Relaxed structures: HgGa4P4Se

Films of HgGa4P4Se with (11-20) faces were cut to different thicknesses. Each has the bulk's composition, and bare surfaces. Indices refer to the conventional cell of the ordered crystal (R3m). The in-plane lattice was held at the bulk's, and all atoms relaxed.

The (11-20) surface of HgGa4P4Se (R3m), 3.9 Å film, relaxed in HSE06:
20
Lattice="16.5801 -0.0021 0 -0.924 6.7193 0 0 0 14.9472" pbc="T T F"
P 4.281 2.219 6.211
Se 1.35 5.331 6.152
P 11.064 0.176 6.425
P 7.166 4.634 6.444
P 14.105 2.482 6.479
Ga 6.348 2.607 7.135
Ga 13.2 0.498 7.203
Ga 9.29 4.943 7.272
Hg 15.726 5.661 7.27
Ga 3.507 0.397 7.443
Ga 3.045 3.757 7.504
Ga 9.752 1.584 7.675
Hg 16.188 2.301 7.677
Ga 12.738 3.857 7.744
Ga 5.886 5.967 7.812
P 7.628 1.275 8.503
P 10.602 3.536 8.523
P 13.643 5.842 8.469
P 3.819 5.578 8.736
Se 1.812 1.971 8.795

The (11-20) surface of HgGa4P4Se (R3m), 3.9 Å film, relaxed in PBEsol:
20
Lattice="16.5028 -0.0001 0 -0.9189 6.6822 0 0 0 14.9472" pbc="T T F"
P 4.264 2.199 6.203
Se 1.34 5.282 6.164
P 11.016 0.181 6.414
P 14.038 2.481 6.45
P 7.134 4.611 6.429
Ga 6.317 2.593 7.143
Ga 13.142 0.506 7.21
Ga 9.245 4.922 7.279
Hg 15.657 5.631 7.31
Ga 3.487 0.391 7.449
Ga 3.027 3.732 7.498
Hg 16.116 2.29 7.638
Ga 9.705 1.581 7.668
Ga 12.683 3.847 7.737
Ga 5.858 5.934 7.804
P 7.593 1.27 8.518
P 10.557 3.522 8.533
P 13.579 5.822 8.497
P 3.805 5.54 8.745
Se 1.799 1.941 8.783

The (11-20) surface of HgGa4P4Se (R3m), 3.9 Å film, relaxed in r2SCAN:
20
Lattice="16.5789 0.0046 0 -0.9212 6.699 0 0 0 14.9472" pbc="T T F"
P 4.293 2.209 6.217
Se 1.349 5.312 6.16
P 11.066 0.181 6.438
P 14.092 2.478 6.467
P 7.171 4.623 6.451
Ga 6.352 2.602 7.137
Ga 13.196 0.504 7.212
Ga 9.288 4.935 7.275
Hg 15.726 5.658 7.301
Ga 3.511 0.394 7.447
Ga 3.05 3.744 7.5
Hg 16.187 2.309 7.646
Ga 9.749 1.585 7.672
Ga 12.736 3.853 7.735
Ga 5.891 5.952 7.81
P 7.631 1.273 8.496
P 10.605 3.53 8.509
P 13.631 5.828 8.48
P 3.832 5.558 8.73
Se 1.809 1.963 8.787

The (11-20) surface of HgGa4P4Se (R3m), 5.8 Å film, relaxed in HSE06:
30
Lattice="16.5801 -0.0021 0 -0.924 6.7193 0 0 0 16.8944" pbc="T T F"
Se 0.703 5.814 6.098
P 10.951 0.319 6.345
P 4.368 1.779 6.322
P 13.659 2.97 6.306
P 7.166 4.42 6.333
Hg 16.014 3.526 6.624
Ga 2.885 6.309 6.839
Ga 13.178 0.775 6.886
Ga 6.588 2.233 6.872
Ga 9.389 4.869 6.877
P 7.771 0.92 8.447
Ga 10.151 1.201 8.447
Se 1.15 2.417 8.447
Ga 3.581 2.601 8.447
P 10.577 3.564 8.447
Ga 12.966 3.821 8.447
P 3.984 4.978 8.447
Ga 6.373 5.287 8.447
P 13.488 6.187 8.447
Hg -0.619 6.64 8.447
Ga 13.178 0.775 10.008
Ga 6.588 2.233 10.022
Ga 9.389 4.869 10.017
Ga 2.885 6.309 10.055
Hg 16.014 3.526 10.27
P 10.951 0.319 10.55
P 4.368 1.779 10.572
P 13.659 2.97 10.589
P 7.166 4.42 10.561
Se 0.703 5.814 10.796

The (11-20) surface of HgGa4P4Se (R3m), 5.8 Å film, relaxed in PBEsol:
30
Lattice="16.5028 -0.0001 0 -0.9189 6.6822 0 0 0 16.8944" pbc="T T F"
Se 0.696 5.788 6.111
P 10.899 0.329 6.34
P 4.342 1.775 6.315
P 13.589 2.964 6.305
P 7.122 4.408 6.325
Hg 15.925 3.522 6.682
Ga 13.121 0.774 6.907
Ga 6.555 2.227 6.888
Ga 9.337 4.852 6.893
Ga 2.878 6.274 6.858
P 7.744 0.911 8.447
Ga 10.116 1.183 8.447
Se 1.145 2.392 8.447
Ga 3.579 2.567 8.447
P 10.527 3.541 8.447
Ga 12.903 3.79 8.447
P 3.977 4.935 8.447
Ga 6.356 5.248 8.447
P 13.442 6.143 8.447
Hg -0.594 6.566 8.447
Ga 13.121 0.774 9.987
Ga 6.555 2.227 10.006
Ga 9.337 4.852 10.002
Ga 2.878 6.274 10.036
Hg 15.925 3.522 10.212
P 10.899 0.329 10.555
P 4.342 1.775 10.58
P 13.589 2.964 10.589
P 7.122 4.408 10.569
Se 0.696 5.788 10.783

The (11-20) surface of HgGa4P4Se (R3m), 5.8 Å film, relaxed in r2SCAN:
30
Lattice="16.5789 0.0046 0 -0.9212 6.699 0 0 0 16.8944" pbc="T T F"
Se 0.727 5.799 6.095
P 10.946 0.324 6.347
P 4.381 1.772 6.322
P 13.649 2.968 6.311
P 7.169 4.41 6.334
Hg 15.997 3.533 6.648
Ga 2.9 6.287 6.841
Ga 13.166 0.779 6.889
Ga 6.593 2.229 6.873
Ga 9.384 4.86 6.88
P 7.774 0.92 8.447
Ga 10.146 1.201 8.447
Se 1.173 2.41 8.447
Ga 3.6 2.588 8.447
P 10.569 3.558 8.447
Ga 12.949 3.811 8.447
P 3.997 4.96 8.447
Ga 6.378 5.273 8.447
P 13.475 6.171 8.447
Hg -0.638 6.618 8.447
Ga 13.166 0.779 10.005
Ga 6.593 2.229 10.021
Ga 9.384 4.86 10.015
Ga 2.9 6.287 10.053
Hg 15.997 3.533 10.246
P 10.946 0.324 10.548
P 4.381 1.772 10.572
P 13.649 2.968 10.584
P 7.169 4.41 10.56
Se 0.727 5.799 10.799

The (11-20) surface of HgGa4P4Se (R3m), 7.8 Å film, relaxed in HSE06:
40
Lattice="16.5801 -0.0021 0 -0.924 6.7193 0 0 0 18.8416" pbc="T T F"
Se 0.746 5.749 5.962
P 10.911 0.337 6.348
P 4.365 1.794 6.308
P 13.662 2.989 6.292
P 7.185 4.423 6.355
Hg 16.022 3.471 6.717
Ga 2.83 6.36 6.924
Ga 13.101 0.835 6.978
Ga 6.547 2.278 6.982
Ga 9.374 4.912 7.007
Hg -0.729 6.639 8.015
Ga 3.504 2.701 8.316
Ga 6.309 5.359 8.35
Ga 10.082 1.282 8.358
Ga 12.964 3.919 8.352
P 7.717 0.972 8.504
Se 1.106 2.392 8.487
P 10.582 3.612 8.514
P 3.936 5.048 8.502
P 13.432 6.265 8.462
P 11.044 0.253 10.328
P 4.398 1.689 10.34
P 7.255 4.332 10.337
P 13.894 2.905 10.379
Se 0.644 5.752 10.355
Ga 13.426 0.559 10.489
Ga 6.771 2 10.492
Ga 9.62 4.641 10.484
Ga 3.042 6.06 10.526
Hg -0.267 3.279 10.826
Ga 9.836 1.552 11.835
Ga 3.292 3 11.918
Ga 12.639 4.195 11.864
Ga 6.085 5.637 11.86
Hg 16.484 0.111 12.125
P 7.647 1.064 12.487
P 10.449 3.696 12.493
P 3.903 5.154 12.534
P 13.2 6.349 12.55
Se 1.208 2.389 12.88

The (11-20) surface of HgGa4P4Se (R3m), 7.8 Å film, relaxed in PBEsol:
40
Lattice="16.5028 -0.0001 0 -0.9189 6.6822 0 0 0 18.8416" pbc="T T F"
Se 0.743 5.715 5.967
P 4.335 1.793 6.306
P 13.597 2.982 6.303
P 10.858 0.344 6.351
P 7.148 4.409 6.358
Hg 15.935 3.483 6.771
Ga 2.817 6.329 6.947
Ga 13.041 0.837 7.005
Ga 6.509 2.273 7.005
Ga 9.328 4.893 7.033
Hg -0.715 6.583 8.026
Ga 3.489 2.677 8.323
Ga 10.039 1.271 8.364
Ga 12.91 3.889 8.367
Ga 6.284 5.325 8.36
P 7.684 0.964 8.509
Se 1.094 2.37 8.507
P 10.54 3.589 8.523
P 3.923 5.013 8.511
P 13.381 6.223 8.468
P 10.999 0.248 10.319
P 4.382 1.672 10.33
P 7.225 4.305 10.333
Se 0.634 5.711 10.334
P 13.841 2.882 10.374
Ga 13.369 0.548 10.475
Ga 6.743 1.984 10.482
Ga 9.579 4.612 10.477
Ga 3.03 6.019 10.519
Hg -0.256 3.242 10.816
Ga 9.788 1.551 11.808
Ga 12.582 4.178 11.836
Ga 6.049 5.614 11.836
Ga 3.277 2.988 11.894
Hg 16.395 0.141 12.071
P 7.607 1.068 12.484
P 10.399 3.685 12.491
P 3.876 5.134 12.535
P 13.138 6.323 12.539
Se 1.202 2.374 12.874

The (11-20) surface of HgGa4P4Se (R3m), 7.8 Å film, relaxed in r2SCAN:
40
Lattice="16.5789 0.0046 0 -0.9212 6.699 0 0 0 18.8416" pbc="T T F"
Se 0.773 5.71 5.96
P 4.373 1.799 6.313
P 13.658 2.996 6.303
P 10.904 0.349 6.356
P 7.188 4.42 6.362
Hg 16.016 3.426 6.785
Ga 2.839 6.349 6.924
Ga 13.087 0.849 6.98
Ga 6.549 2.28 6.984
Ga 9.371 4.908 7.009
Hg -0.746 6.589 7.98
Ga 3.518 2.7 8.321
Ga 10.076 1.289 8.363
Ga 12.952 3.919 8.358
Ga 6.313 5.352 8.355
P 7.718 0.979 8.502
Se 1.131 2.359 8.515
P 10.578 3.613 8.512
P 3.948 5.042 8.498
P 13.42 6.258 8.459
P 11.038 0.263 10.329
P 4.409 1.693 10.343
P 7.258 4.329 10.34
Se 0.67 5.709 10.327
P 13.881 2.909 10.383
Ga 13.412 0.569 10.484
Ga 6.774 2.003 10.487
Ga 9.615 4.638 10.478
Ga 3.057 6.05 10.521
Hg -0.285 3.239 10.862
Ga 9.832 1.558 11.832
Ga 3.3 2.999 11.918
Ga 12.627 4.198 11.862
Ga 6.088 5.629 11.858
Hg 16.476 0.076 12.057
P 7.649 1.071 12.48
P 10.443 3.698 12.486
P 3.912 5.149 12.528
P 13.198 6.346 12.539
Se 1.233 2.361 12.882
